Relaxed crystal structures

MgCoO2 (P21/m), relaxed in r2SCAN+U+rVV10:
{"group": "P2_1/m", "cell": {"a": 7.293, "b": 2.989, "c": 7.326, "beta": 109.43}, "sites": [["Mg", "2e", 0.0616, 0.25, 0.1891], ["Mg", "2e", 0.8117, 0.25, 0.4343], ["Co", "2e", 0.3124, 0.25, 0.9401], ["Co", "2e", 0.5637, 0.25, 0.6857], ["O", "2e", 0.0603, 0.25, 0.685], ["O", "2e", 0.3071, 0.25, 0.439], ["O", "2e", 0.5647, 0.25, 0.1895], ["O", "2e", 0.8178, 0.25, 0.936]]}

ZnGa2O4 (Fd-3m), relaxed in r2SCAN+U+rVV10:
{"group": "Fd-3m", "origin": 2, "cell": {"a": 8.307}, "sites": [["Zn", "8a", 0.125, 0.125, 0.125], ["Ga", "16d", 0.5, 0.5, 0.5], ["O", "32e", 0.2615, 0.2615, 0.2615]]}
